Relaxed surfaces of GaAl3O6 (C2/m)

Miller indices refer to the conventional cell with roughly a = 11.9 Å, b = 2.9 Å, c = 11.3 Å, beta = 104.0°. A slab's termination, or an adsorbate's site, needn't be the most stable one. Unless it was free, the lattice is the bulk crystal's, which may come from another functional.

A (100) slab (12 Al, 4 Ga and 24 O atoms), relaxed in r2SCAN:
40
Lattice="2.9311 0 0 0 11.3481 0 0 0 23.7287" pbc="T T F"
O 0 2.588 6.999
O 0 5.919 6.992
O 0 8.347 7.035
O 0 0.164 7.078
Al 1.466 1.385 7.292
Al 1.466 7.131 7.269
Ga 0 4.259 7.826
Al 0 9.918 7.885
O 1.466 4.235 8.95
O 1.466 9.908 8.884
O 1.466 1.454 9.108
O 1.466 7.097 9.073
Al 0 1.417 10.069
Ga 0 7.068 10.151
Al 1.466 4.26 10.812
Al 1.466 10.031 10.764
O 0 11.202 10.843
O 0 2.937 10.991
O 0 5.438 10.963
O 0 8.729 10.98
O 1.466 4.07 12.749
O 1.466 9.862 12.738
O 1.466 7.361 12.766
O 1.466 1.597 12.886
Al 0 8.539 12.917
Al 0 2.768 12.964
Ga 1.466 5.731 13.578
Al 1.466 0.034 13.66
O 0 11.345 14.621
O 0 5.702 14.656
O 0 2.891 14.844
O 0 8.564 14.779
Al 1.466 2.881 15.844
Ga 1.466 8.54 15.903
Al 0 0.065 16.437
Al 0 5.668 16.459
O 1.466 1.287 16.65
O 1.466 4.452 16.694
O 1.466 6.88 16.737
O 1.466 10.211 16.73

A (100) slab (18 Al, 6 Ga and 36 O atoms), relaxed in r2SCAN with the first 26 atoms held:
60
Lattice="2.9311 0 0 0 11.3481 0 0 0 29.4963" pbc="T T F"
O 0 5.463 10.917
O 0 2.926 10.991
O 0 8.709 10.987
O 1.466 4.09 12.742
O 1.466 9.873 12.738
O 1.466 7.336 12.812
O 1.466 1.58 12.922
Al 0 2.749 12.933
Al 0 8.512 12.894
Al 1.466 0.022 13.728
Ga 1.466 5.718 13.663
O 0 8.583 14.743
O 0 11.319 14.699
O 0 2.93 14.798
O 0 5.667 14.754
Al 1.466 2.88 15.768
Ga 1.466 8.532 15.833
Al 0 0.152 16.563
O 1.466 1.321 16.575
Al 0 5.737 16.602
O 1.466 6.914 16.685
O 1.466 4.377 16.759
O 1.466 10.16 16.754
O 0 5.541 18.51
O 0 11.324 18.505
O 0 8.787 18.579
O 0 2.59 6.984
O 0 5.922 6.968
O 0 8.356 7.006
O 0 0.165 7.073
Al 1.466 7.138 7.233
Al 1.466 1.388 7.279
Ga 0 4.262 7.813
Al 0 9.917 7.879
O 1.466 4.237 8.938
O 1.466 9.902 8.883
O 1.466 7.114 9.034
O 1.466 1.46 9.094
Al 0 1.416 10.051
Ga 0 7.08 10.104
Al 1.466 4.289 10.808
Al 1.466 10.041 10.774
O 0 11.2 10.824
O 0 3.049 18.672
Al 1.466 4.209 18.723
Al 1.466 9.961 18.688
Al 0 1.486 19.445
Ga 0 7.17 19.392
O 1.466 1.442 20.402
O 1.466 7.136 20.463
O 1.466 4.348 20.614
O 1.466 10.013 20.558
Al 0 4.333 21.617
Ga 0 9.988 21.683
Al 1.466 1.514 22.218
Al 1.466 7.112 22.263
O 0 2.737 22.424
O 0 0.311 22.512
O 0 5.894 22.49
O 0 8.328 22.529
